Relaxed crystal structures

HfMnP (Pnma), relaxed in revTPSS:
{"group": "Pnma", "cell": {"a": 6.321, "b": 3.567, "c": 7.397}, "sites": [["Hf", "4c", 0.0327, 0.25, 0.6745], ["Mn", "4c", 0.135, 0.25, 0.0595], ["P", "4c", 0.2664, 0.25, 0.3715]]}
